Relaxed structures: P-3m1 La2O2Se(0001) on C2/c CaGa4O7(110)

6 cells of La2O2Se(0001) on 2 of CaGa4O7(110), with [11-20] along [1-10]; the film is strained by +4.3% and −2.5% in the plane and −0.6% along its normal. The learned potential PET-MAD placed the film on the substrate, for up to three pairs of terminations. DFT then relaxed up to 6 Å on each side of the interface, with the rest of the substrate held and the rest of the film rigid, and the same atoms of each slab alone.

The interface (12 Ca, 48 Ga, 36 La, 120 O and 18 Se atoms), relaxed in r2SCAN+rVV10:
234
Lattice="-1.6825 7.8005 0 -11.2373 0 0 0 0 56" pbc="T T F"
O -7.974 6.097 6.827
O -2.356 6.097 6.827
Ga -12.091 5.439 7.44
Ga -6.472 5.439 7.44
O -8.658 1.965 7.52
O -3.04 1.965 7.52
O -10.842 6.653 7.763
O -5.224 6.653 7.763
Ca -10.413 0.829 7.94
Ca -4.795 0.829 7.94
O -11.997 3.865 8.302
O -6.379 3.865 8.302
Ga -9.123 6.284 8.253
Ga -3.505 6.284 8.253
Ga -8.107 3.064 8.751
Ga -2.488 3.064 8.751
O -9.206 4.598 9.123
O -3.587 4.598 9.123
O -8.215 7.569 9.178
O -2.596 7.569 9.178
Ga -10.8 3.843 9.772
Ga -5.181 3.843 9.772
O -10.47 2.062 9.935
O -4.851 2.062 9.935
O -7.637 2.489 10.454
O -2.018 2.489 10.454
Ga -7.124 0.732 10.586
Ga -1.506 0.732 10.586
O -10.452 7.767 11.135
O -4.833 7.767 11.135
O -11.43 4.8 11.155
O -5.811 4.8 11.155
Ga -9.933 1.359 11.54
Ga -4.314 1.359 11.54
Ga -10.573 6.132 12.045
Ga -4.955 6.132 12.045
O -5.973 0.642 12.06
O -0.354 0.642 12.06
Ca -7.579 3.85 12.346
Ca -1.96 3.85 12.346
O -8.846 5.765 12.537
O -3.227 5.765 12.537
O -9.348 2.442 12.855
O -3.729 2.442 12.855
Ga -7.764 7.047 13.316
Ga -2.146 7.047 13.316
O -11.655 6.465 13.509
O -6.037 6.465 13.509
O -11.931 3.424 14.222
O -6.312 3.424 14.222
Ga -10.203 2.841 14.415
Ga -4.585 2.841 14.415
O -8.62 7.447 14.876
O -3.001 7.447 14.876
O -9.121 4.124 15.195
O -3.503 4.124 15.195
Ca -10.388 6.039 15.386
Ca -4.77 6.039 15.386
O -10.312 1.446 15.671
O -4.693 1.446 15.671
Ga -7.394 3.757 15.686
Ga -1.775 3.757 15.686
Ga -6.344 0.714 16.206
Ga -0.725 0.714 16.206
O -7.503 2.123 16.612
O -1.884 2.123 16.612
O -12.157 5.11 16.559
O -6.538 5.11 16.559
Ga -9.153 1.384 17.137
Ga -3.534 1.384 17.137
O -10.388 7.409 17.288
O -4.77 7.409 17.288
O -5.897 0.008 17.842
O -0.278 0.008 17.842
Ga -7.132 6.033 17.993
Ga -1.513 6.033 17.993
O -8.782 5.293 18.518
O -3.163 5.293 18.518
O -9.746 2.307 18.571
O -4.128 2.307 18.571
Ga -9.941 6.703 18.924
Ga -4.322 6.703 18.924
Ga -8.891 3.66 19.443
Ga -3.272 3.66 19.443
O -11.591 5.971 19.459
O -5.973 5.971 19.459
Ca -11.515 1.378 19.744
Ca -5.896 1.378 19.744
O -7.163 3.292 19.935
O -1.545 3.292 19.935
O -9.348 7.77 20.254
O -3.729 7.77 20.254
Ga -11.7 4.575 20.715
Ga -6.082 4.575 20.715
O -9.973 3.993 20.907
O -4.354 3.993 20.907
O -10.248 0.952 21.621
O -4.63 0.952 21.621
Ga -8.521 0.369 21.813
Ga -2.902 0.369 21.813
O -6.937 4.974 22.274
O -1.319 4.974 22.274
O -7.439 1.652 22.593
O -1.82 1.652 22.593
Ca -8.706 3.567 22.784
Ca -3.087 3.567 22.784
O -10.309 6.701 22.945
Ga -11.344 1.256 23.073
Ga -5.703 1.315 23.075
O -4.653 6.78 23.107
Ga -11.945 6.05 23.579
Ga -6.324 6.059 23.579
O -10.569 2.651 23.935
O -7.496 7.455 23.913
O -4.822 2.643 23.957
O -1.889 7.425 24.01
Ga -9.133 6.694 24.378
O -8.634 4.968 24.601
Ga -3.517 6.673 24.612
O -3.156 4.872 24.875
O -11.488 5.348 25.199
O -5.905 5.367 25.228
Ga -11.189 3.555 25.363
Ga -5.284 3.653 25.376
O -9.838 7.756 25.639
O -6.979 2.922 25.894
O -4.063 7.569 26.079
O -1.482 2.865 26.228
Ga -8.199 4.309 26.247
Ga -7.137 1.171 26.506
O -9.852 3.484 26.641
Ga -2.575 4.39 26.61
O -5.43 0.663 26.858
Ga -1.614 1.121 27.026
O -4.312 3.575 27.006
Ca -11.329 6.832 27.1
Ca -5.951 6.497 27.195
O -11.111 0.886 27.613
O -7.934 5.307 27.718
O -1.86 5.606 27.707
Ga -4.584 1.921 27.867
Ga -9.864 2.184 27.902
O -8.226 1.348 27.98
O -2.92 1.316 28.326
O -5.59 5.856 29.386
O -10.47 6.699 29.419
O -5.452 1.868 29.506
O -9.829 2.938 29.574
La -8.863 5.149 29.879
O -2.435 4.042 29.977
La -1.627 6.252 30.11
O -1.363 0.214 30.162
La -7.891 1.131 30.292
La -3.635 0.015 30.422
La -0.867 2.422 30.434
La -4.668 3.983 30.378
Se -7.165 3.427 32.19
Se -7.937 7.233 32.164
Se -10.198 0.755 32.31
Se -11.109 4.686 32.289
Se -3.135 2.117 32.494
Se -3.937 5.984 32.465
La -1.43 0.371 34.395
La -5.485 1.667 34.387
La -9.505 2.966 34.356
La -2.27 4.281 34.393
La -6.312 5.561 34.382
La -10.344 6.854 34.366
O -7.852 1.256 35.006
O -0.641 2.557 35.006
O -4.667 3.857 35.006
O -8.694 5.157 35.006
O -1.482 6.457 35.006
O -5.509 7.757 35.006
O -1.464 0.349 36.763
O -5.49 1.649 36.763
O -9.517 2.949 36.763
O -2.305 4.249 36.763
O -6.332 5.549 36.763
O -10.358 6.849 36.763
La -7.877 1.233 37.389
La -0.665 2.533 37.389
La -4.692 3.834 37.389
La -8.718 5.134 37.389
La -1.507 6.434 37.389
La -5.533 7.734 37.389
Se -10.28 0.802 39.44
Se -3.069 2.102 39.44
Se -7.095 3.402 39.44
Se -11.121 4.703 39.44
Se -3.91 6.003 39.44
Se -7.936 7.303 39.44
La -1.443 0.37 41.489
La -5.469 1.67 41.489
La -9.496 2.97 41.489
La -2.284 4.27 41.489
La -6.311 5.57 41.489
La -10.337 6.87 41.489
O -7.852 1.256 42.115
O -0.641 2.557 42.115
O -4.667 3.857 42.115
O -8.694 5.157 42.115
O -1.482 6.457 42.115
O -5.509 7.757 42.115
O -1.464 0.349 43.872
O -5.49 1.649 43.872
O -9.517 2.949 43.872
O -2.305 4.249 43.872
O -6.332 5.549 43.872
O -10.358 6.849 43.872
La -7.877 1.233 44.497
La -0.665 2.533 44.497
La -4.692 3.834 44.497
La -8.718 5.134 44.497
La -1.507 6.434 44.497
La -5.533 7.734 44.497
Se -10.265 0.813 46.56
Se -3.054 2.114 46.56
Se -7.08 3.414 46.56
Se -11.106 4.714 46.56
Se -3.895 6.014 46.56
Se -7.921 7.314 46.56
La -1.408 0.397 48.627
La -5.434 1.697 48.627
La -9.46 2.997 48.627
La -2.249 4.297 48.627
La -6.275 5.597 48.627
La -10.301 6.897 48.627
O -7.881 1.25 49.163
O -0.67 2.551 49.163
O -4.696 3.851 49.163
O -8.722 5.151 49.163
O -1.511 6.451 49.163
O -5.537 7.751 49.163

The strained slab of P-3m1 La2O2Se(0001) alone (36 La, 36 O and 18 Se atoms), relaxed in r2SCAN+rVV10:
90
Lattice="-1.6825 7.8005 0 -11.2373 0 0 0 0 33.6" pbc="T T F"
O -1.453 0.336 7.09
O -5.481 1.636 7.09
O -9.51 2.936 7.09
O -2.299 4.236 7.09
O -6.324 5.537 7.09
O -10.348 6.837 7.09
La -7.928 1.192 7.641
La -0.715 2.492 7.64
La -4.741 3.792 7.641
La -8.768 5.092 7.641
La -1.558 6.393 7.64
La -5.585 7.692 7.641
Se -10.304 0.774 9.688
Se -3.092 2.074 9.688
Se -7.119 3.375 9.688
Se -11.145 4.675 9.688
Se -3.934 5.975 9.688
Se -7.96 7.275 9.688
La -1.454 0.356 11.738
La -5.481 1.656 11.738
La -9.507 2.956 11.738
La -2.296 4.256 11.737
La -6.322 5.556 11.738
La -10.348 6.856 11.738
O -7.861 1.246 12.366
O -0.65 2.546 12.366
O -4.676 3.846 12.366
O -8.702 5.146 12.366
O -1.491 6.447 12.366
O -5.517 7.747 12.366
O -1.473 0.339 14.123
O -5.499 1.639 14.123
O -9.525 2.939 14.123
O -2.314 4.239 14.123
O -6.34 5.539 14.123
O -10.366 6.839 14.123
La -7.885 1.223 14.748
La -0.674 2.523 14.748
La -4.7 3.823 14.748
La -8.726 5.123 14.748
La -1.515 6.423 14.748
La -5.541 7.724 14.748
Se -10.289 0.792 16.799
Se -3.078 2.092 16.799
Se -7.104 3.392 16.799
Se -11.13 4.692 16.799
Se -3.919 5.992 16.799
Se -7.945 7.293 16.799
La -1.452 0.36 18.849
La -5.478 1.66 18.849
La -9.504 2.96 18.849
La -2.293 4.26 18.849
La -6.319 5.56 18.849
La -10.345 6.86 18.849
O -7.861 1.246 19.474
O -0.65 2.546 19.474
O -4.676 3.846 19.474
O -8.702 5.146 19.474
O -1.491 6.447 19.474
O -5.517 7.747 19.474
O -1.473 0.339 21.231
O -5.499 1.639 21.231
O -9.525 2.939 21.231
O -2.314 4.239 21.231
O -6.34 5.539 21.231
O -10.366 6.839 21.231
La -7.885 1.223 21.856
La -0.674 2.523 21.856
La -4.7 3.823 21.856
La -8.726 5.123 21.856
La -1.515 6.423 21.856
La -5.541 7.724 21.856
Se -10.273 0.803 23.919
Se -3.062 2.103 23.919
Se -7.088 3.403 23.919
Se -11.115 4.704 23.919
Se -3.904 6.004 23.919
Se -7.93 7.304 23.919
La -1.416 0.387 25.986
La -5.442 1.687 25.986
La -9.469 2.987 25.986
La -2.257 4.287 25.986
La -6.284 5.587 25.986
La -10.31 6.887 25.986
O -7.889 1.24 26.523
O -0.678 2.54 26.523
O -4.704 3.84 26.523
O -8.731 5.141 26.523
O -1.52 6.441 26.523
O -5.546 7.741 26.523
